Relaxed structures from a DFT study of Rh(hfac)(CO) adsorbed on Rh(111)

They can include metastable forms and reference structures, such as a clean host or a free molecule. Learned potentials proposed many of the starting structures, and made any amorphous part.

A slab (C6F6HO3Rh101), relaxed in rev-vdW-DF2 with the first 50 atoms held:
117
Lattice="13.4753 0 0 -6.7377 11.67 0 0 0 25" pbc="T T F"
Rh 0 1.556 6
Rh 2.695 1.556 6
Rh 5.39 1.556 6
Rh 8.085 1.556 6
Rh 10.78 1.556 6
Rh -1.347 3.89 6
Rh 1.348 3.89 6
Rh 4.043 3.89 6
Rh 6.738 3.89 6
Rh 9.433 3.89 6
Rh -2.695 6.224 6
Rh 0 6.224 6
Rh 2.695 6.224 6
Rh 5.39 6.224 6
Rh 8.085 6.224 6
Rh -4.043 8.558 6
Rh -1.347 8.558 6
Rh 1.348 8.558 6
Rh 4.043 8.558 6
Rh 6.738 8.558 6
Rh -5.39 10.892 6
Rh -2.695 10.892 6
Rh 0 10.892 6
Rh 2.695 10.892 6
Rh 5.39 10.892 6
Rh 1.348 0.778 8.2
Rh 4.043 0.778 8.2
Rh 6.738 0.778 8.2
Rh 9.433 0.778 8.2
Rh 12.128 0.778 8.2
Rh 0 3.112 8.2
Rh 2.695 3.112 8.2
Rh 5.39 3.112 8.2
Rh 8.085 3.112 8.2
Rh 10.78 3.112 8.2
Rh -1.347 5.446 8.2
Rh 1.348 5.446 8.2
Rh 4.043 5.446 8.2
Rh 6.738 5.446 8.2
Rh 9.433 5.446 8.2
Rh -2.695 7.78 8.2
Rh 0 7.78 8.2
Rh 2.695 7.78 8.2
Rh 5.39 7.78 8.2
Rh 8.085 7.78 8.2
Rh -4.043 10.114 8.2
Rh -1.347 10.114 8.2
Rh 1.348 10.114 8.2
Rh 4.043 10.114 8.2
Rh 6.738 10.114 8.2
Rh 5.387 4.654 10.322
Rh 6.747 7.005 10.34
Rh 5.391 0 10.361
Rh 8.086 0 10.364
Rh -1.344 2.334 10.357
Rh 1.353 2.339 10.363
Rh 4.043 2.333 10.358
Rh 9.431 2.335 10.362
Rh 6.738 2.356 10.399
Rh -2.696 4.668 10.362
Rh 0.008 4.669 10.364
Rh 2.701 4.686 10.394
Rh 8.085 4.674 10.374
Rh -4.038 7.004 10.357
Rh -1.342 6.999 10.367
Rh 1.366 6.992 10.382
Rh 4.037 7.006 10.363
Rh -2.704 9.327 10.363
Rh 0.006 9.33 10.362
Rh 2.699 9.327 10.355
Rh 5.386 9.333 10.374
Rh 8.053 9.313 10.412
Rh -4.048 11.659 10.36
Rh 4.043 11.665 10.358
Rh 6.736 11.666 10.365
Rh 5.388 6.166 12.38
Rh 2.695 1.534 12.529
Rh 5.383 1.529 12.536
Rh 8.099 1.532 12.533
Rh 0.013 1.565 12.531
Rh 10.79 1.552 12.526
Rh 4.036 3.844 12.52
Rh -1.337 3.887 12.529
Rh 1.353 3.894 12.539
Rh 9.464 3.876 12.529
Rh -2.693 6.219 12.532
Rh 0.009 6.216 12.539
Rh -4.035 8.542 12.537
Rh -1.346 8.556 12.532
Rh 1.335 8.562 12.515
Rh -5.386 10.889 12.538
Rh -2.694 10.879 12.532
Rh 0 10.881 12.529
Rh 2.699 10.888 12.524
Rh 5.403 10.92 12.527
Rh 8.103 6.219 12.591
Rh 6.727 8.526 12.648
Rh 4.069 8.577 12.589
Rh 6.757 3.857 12.713
Rh 2.75 6.251 12.737
Rh 6.415 5.741 14.567
O 5.856 7.794 14.616
C 4.518 8.153 14.596
C 7.09 3.909 14.72
C 3.41 7.147 14.735
H 2.465 7.631 15.005
F 5.225 10.329 15.349
C 3.584 5.885 15.394
O 7.481 3.171 15.548
F 3.089 9.875 15.507
O 4.661 5.263 15.621
C 4.333 9.332 15.569
F 2.239 3.934 15.747
F 1.193 5.856 15.788
C 2.36 5.236 16.085
F 4.518 8.912 16.846
F 2.528 5.303 17.423

A slab (C6F6HO3Rh101), relaxed in rev-vdW-DF2 with the first 50 atoms held:
117
Lattice="13.4753 0 0 -6.7377 11.67 0 0 0 25" pbc="T T F"
Rh 0 1.556 6
Rh 2.695 1.556 6
Rh 5.39 1.556 6
Rh 8.085 1.556 6
Rh 10.78 1.556 6
Rh -1.347 3.89 6
Rh 1.348 3.89 6
Rh 4.043 3.89 6
Rh 6.738 3.89 6
Rh 9.433 3.89 6
Rh -2.695 6.224 6
Rh 0 6.224 6
Rh 2.695 6.224 6
Rh 5.39 6.224 6
Rh 8.085 6.224 6
Rh -4.043 8.558 6
Rh -1.347 8.558 6
Rh 1.348 8.558 6
Rh 4.043 8.558 6
Rh 6.738 8.558 6
Rh -5.39 10.892 6
Rh -2.695 10.892 6
Rh 0 10.892 6
Rh 2.695 10.892 6
Rh 5.39 10.892 6
Rh 1.348 0.778 8.2
Rh 4.043 0.778 8.2
Rh 6.738 0.778 8.2
Rh 9.433 0.778 8.2
Rh 12.128 0.778 8.2
Rh 0 3.112 8.2
Rh 2.695 3.112 8.2
Rh 5.39 3.112 8.2
Rh 8.085 3.112 8.2
Rh 10.78 3.112 8.2
Rh -1.347 5.446 8.2
Rh 1.348 5.446 8.2
Rh 4.043 5.446 8.2
Rh 6.738 5.446 8.2
Rh 9.433 5.446 8.2
Rh -2.695 7.78 8.2
Rh 0 7.78 8.2
Rh 2.695 7.78 8.2
Rh 5.39 7.78 8.2
Rh 8.085 7.78 8.2
Rh -4.043 10.114 8.2
Rh -1.347 10.114 8.2
Rh 1.348 10.114 8.2
Rh 4.043 10.114 8.2
Rh 6.738 10.114 8.2
Rh 0.003 0.004 10.359
Rh 2.695 0.006 10.36
Rh 5.387 0.005 10.356
Rh 8.083 0.002 10.358
Rh 10.781 0.001 10.355
Rh -1.344 2.339 10.356
Rh 1.347 2.345 10.374
Rh 4.036 2.348 10.373
Rh 6.734 2.34 10.363
Rh 9.432 2.336 10.358
Rh -2.69 4.671 10.361
Rh 0.006 4.674 10.38
Rh 2.683 4.668 10.389
Rh 5.384 4.675 10.369
Rh 8.082 4.67 10.361
Rh -4.04 7.001 10.364
Rh -1.333 6.994 10.378
Rh 1.345 7 10.355
Rh 4.041 6.992 10.384
Rh 6.734 7 10.363
Rh -2.694 9.329 10.361
Rh -0.003 9.334 10.356
Rh 2.693 9.331 10.363
Rh 5.389 9.332 10.354
Rh 8.084 9.331 10.36
Rh -0.006 1.534 12.524
Rh 2.702 1.536 12.525
Rh 5.388 1.546 12.525
Rh 8.087 1.554 12.526
Rh 10.776 1.55 12.525
Rh -1.379 3.881 12.521
Rh 4.053 3.867 12.544
Rh 6.748 3.887 12.54
Rh 9.43 3.888 12.526
Rh -2.691 6.22 12.533
Rh 8.088 6.229 12.53
Rh 2.676 6.285 12.512
Rh -4.038 8.557 12.53
Rh -1.348 8.557 12.527
Rh 1.336 8.6 12.52
Rh 4.057 8.586 12.531
Rh 6.735 8.553 12.531
Rh -5.389 10.879 12.529
Rh -2.694 10.882 12.531
Rh -0.006 10.902 12.525
Rh 2.698 10.902 12.527
Rh 5.394 10.892 12.525
Rh 5.394 6.232 12.605
Rh 1.312 3.838 12.658
Rh 0.033 6.22 12.677
O 2.257 6.308 14.531
C 0.946 5.847 14.592
C 0.807 4.363 14.711
Rh 4.064 5.233 14.741
H -0.23 4.043 14.877
C 5.702 4.549 15.137
C 1.74 3.586 15.49
F 0.294 7.964 15.534
F 0.06 1.837 15.572
O 6.693 4.134 15.577
C 0.211 6.624 15.696
F 2.155 1.254 15.812
F -1.1 6.288 15.757
O 2.905 3.882 15.865
C 1.262 2.231 16.067
F 0.755 6.336 16.91
F 1.13 2.34 17.406

A slab (C6F6HO3Rh101), relaxed in rev-vdW-DF2 with the first 50 atoms held:
117
Lattice="13.4753 0 0 -6.7377 11.67 0 0 0 25" pbc="T T F"
Rh 0 1.556 6
Rh 2.695 1.556 6
Rh 5.39 1.556 6
Rh 8.085 1.556 6
Rh 10.78 1.556 6
Rh -1.347 3.89 6
Rh 1.348 3.89 6
Rh 4.043 3.89 6
Rh 6.738 3.89 6
Rh 9.433 3.89 6
Rh -2.695 6.224 6
Rh 0 6.224 6
Rh 2.695 6.224 6
Rh 5.39 6.224 6
Rh 8.085 6.224 6
Rh -4.043 8.558 6
Rh -1.347 8.558 6
Rh 1.348 8.558 6
Rh 4.043 8.558 6
Rh 6.738 8.558 6
Rh -5.39 10.892 6
Rh -2.695 10.892 6
Rh 0 10.892 6
Rh 2.695 10.892 6
Rh 5.39 10.892 6
Rh 1.348 0.778 8.2
Rh 4.043 0.778 8.2
Rh 6.738 0.778 8.2
Rh 9.433 0.778 8.2
Rh 12.128 0.778 8.2
Rh 0 3.112 8.2
Rh 2.695 3.112 8.2
Rh 5.39 3.112 8.2
Rh 8.085 3.112 8.2
Rh 10.78 3.112 8.2
Rh -1.347 5.446 8.2
Rh 1.348 5.446 8.2
Rh 4.043 5.446 8.2
Rh 6.738 5.446 8.2
Rh 9.433 5.446 8.2
Rh -2.695 7.78 8.2
Rh 0 7.78 8.2
Rh 2.695 7.78 8.2
Rh 5.39 7.78 8.2
Rh 8.085 7.78 8.2
Rh -4.043 10.114 8.2
Rh -1.347 10.114 8.2
Rh 1.348 10.114 8.2
Rh 4.043 10.114 8.2
Rh 6.738 10.114 8.2
Rh -1.344 7.001 10.348
Rh -0.003 9.34 10.329
Rh -1.348 2.333 10.352
Rh 1.354 2.329 10.357
Rh 4.046 2.327 10.358
Rh 6.737 2.329 10.358
Rh 9.432 2.334 10.356
Rh -2.697 4.673 10.354
Rh 0.002 4.675 10.354
Rh 2.695 4.674 10.362
Rh 5.391 4.668 10.357
Rh 8.087 4.672 10.36
Rh -4.042 7.013 10.381
Rh 1.349 7.018 10.379
Rh 4.041 7.005 10.361
Rh 6.742 7.004 10.357
Rh -5.373 9.328 10.381
Rh -2.697 9.337 10.388
Rh 2.682 9.326 10.386
Rh 5.392 9.334 10.363
Rh -4.009 11.646 10.41
Rh -6.728 11.664 10.357
Rh -1.349 11.659 10.379
Rh 1.348 11.663 10.359
Rh 4.034 11.664 10.36
Rh -0.011 1.565 12.518
Rh 2.687 1.594 12.528
Rh 5.396 1.582 12.527
Rh 8.092 1.562 12.531
Rh 10.783 1.561 12.526
Rh -1.348 3.882 12.524
Rh 1.345 3.888 12.526
Rh 4.046 3.897 12.528
Rh 6.742 3.894 12.529
Rh 9.432 3.886 12.526
Rh -2.687 6.199 12.52
Rh -0.003 6.195 12.52
Rh 2.707 6.216 12.529
Rh 5.395 6.219 12.527
Rh 8.08 6.219 12.531
Rh -1.345 8.517 12.457
Rh 6.729 8.548 12.529
Rh 4.054 8.554 12.533
Rh -5.438 10.903 12.518
Rh 0.032 10.927 12.527
Rh 2.712 10.911 12.535
Rh 5.387 10.897 12.524
Rh -4.023 8.54 12.682
Rh 1.347 8.56 12.717
Rh -2.737 10.944 12.761
Rh -0.388 9.431 14.575
C 1.246 8.369 14.728
C -3.754 8.979 14.818
C -3.308 10.392 14.769
O -2.021 10.748 14.789
H -4.805 8.863 15.105
F 2.891 0.976 15.44
F -5.487 11.192 15.403
C -2.889 8.018 15.465
O 1.893 7.866 15.573
C -4.156 11.348 15.627
F 8.645 6.584 15.698
O -1.66 8.107 15.701
F -2.855 5.645 15.771
C -3.544 6.758 16.088
F -3.936 11.063 16.934
F -3.541 6.886 17.433

A slab (C6F6HO3Rh101), relaxed in rev-vdW-DF2 with the first 50 atoms held:
117
Lattice="13.4753 0 0 -6.7377 11.67 0 0 0 25" pbc="T T F"
Rh 0 1.556 6
Rh 2.695 1.556 6
Rh 5.39 1.556 6
Rh 8.085 1.556 6
Rh 10.78 1.556 6
Rh -1.347 3.89 6
Rh 1.348 3.89 6
Rh 4.043 3.89 6
Rh 6.738 3.89 6
Rh 9.433 3.89 6
Rh -2.695 6.224 6
Rh 0 6.224 6
Rh 2.695 6.224 6
Rh 5.39 6.224 6
Rh 8.085 6.224 6
Rh -4.043 8.558 6
Rh -1.347 8.558 6
Rh 1.348 8.558 6
Rh 4.043 8.558 6
Rh 6.738 8.558 6
Rh -5.39 10.892 6
Rh -2.695 10.892 6
Rh 0 10.892 6
Rh 2.695 10.892 6
Rh 5.39 10.892 6
Rh 1.348 0.778 8.2
Rh 4.043 0.778 8.2
Rh 6.738 0.778 8.2
Rh 9.433 0.778 8.2
Rh 12.128 0.778 8.2
Rh 0 3.112 8.2
Rh 2.695 3.112 8.2
Rh 5.39 3.112 8.2
Rh 8.085 3.112 8.2
Rh 10.78 3.112 8.2
Rh -1.347 5.446 8.2
Rh 1.348 5.446 8.2
Rh 4.043 5.446 8.2
Rh 6.738 5.446 8.2
Rh 9.433 5.446 8.2
Rh -2.695 7.78 8.2
Rh 0 7.78 8.2
Rh 2.695 7.78 8.2
Rh 5.39 7.78 8.2
Rh 8.085 7.78 8.2
Rh -4.043 10.114 8.2
Rh -1.347 10.114 8.2
Rh 1.348 10.114 8.2
Rh 4.043 10.114 8.2
Rh 6.738 10.114 8.2
Rh 1.339 2.344 10.322
Rh -4.043 11.655 10.332
Rh 0.003 -0.001 10.374
Rh 5.384 0.016 10.393
Rh 8.079 0.001 10.36
Rh 10.783 0.003 10.361
Rh -1.326 2.32 10.402
Rh 4.056 2.341 10.364
Rh 6.721 2.329 10.376
Rh 9.433 2.332 10.364
Rh 0.001 4.665 10.366
Rh 2.706 4.657 10.386
Rh 5.38 4.659 10.366
Rh 8.075 4.662 10.362
Rh 10.78 4.664 10.362
Rh -4.045 7.011 10.36
Rh -1.352 7.01 10.356
Rh 1.346 6.997 10.36
Rh 4.041 6.996 10.361
Rh 6.732 6.998 10.366
Rh -0.004 9.341 10.361
Rh 2.695 9.336 10.356
Rh 5.391 9.338 10.362
Rh 8.084 9.331 10.354
Rh -2.697 9.368 10.403
Rh 2.665 1.566 12.357
Rh 8.088 1.555 12.528
Rh 10.763 1.553 12.538
Rh -1.367 3.908 12.537
Rh 1.317 3.916 12.533
Rh 6.754 3.905 12.519
Rh 9.428 3.897 12.529
Rh -2.704 6.228 12.529
Rh -0.014 6.236 12.529
Rh 2.693 6.231 12.53
Rh 5.384 6.224 12.534
Rh 8.081 6.223 12.532
Rh -4.059 8.556 12.535
Rh -1.353 8.551 12.528
Rh 1.349 8.551 12.525
Rh 4.039 8.555 12.527
Rh 6.736 8.559 12.532
Rh 0.02 10.871 12.52
Rh 2.694 10.888 12.528
Rh 5.366 10.876 12.534
Rh -5.409 10.871 12.581
Rh -2.721 10.896 12.628
Rh -0.008 1.561 12.738
Rh 5.39 1.556 12.727
Rh 3.994 3.876 12.68
Rh 1.857 0.925 14.551
O 3.823 0.139 14.691
C 4.904 0.964 14.738
C -0.057 1.388 14.742
C 4.878 2.413 14.72
C 3.696 3.269 14.889
H 5.804 2.881 15.067
O 2.498 2.817 15.178
F -0.442 10.741 15.276
F 5.157 5.141 15.425
F 2.994 5.476 15.542
C 5.999 0.351 15.622
F 7.155 1.058 15.594
O -0.826 1.489 15.626
C 3.963 4.553 15.712
F 5.572 0.323 16.905
F 3.997 4.237 17.029
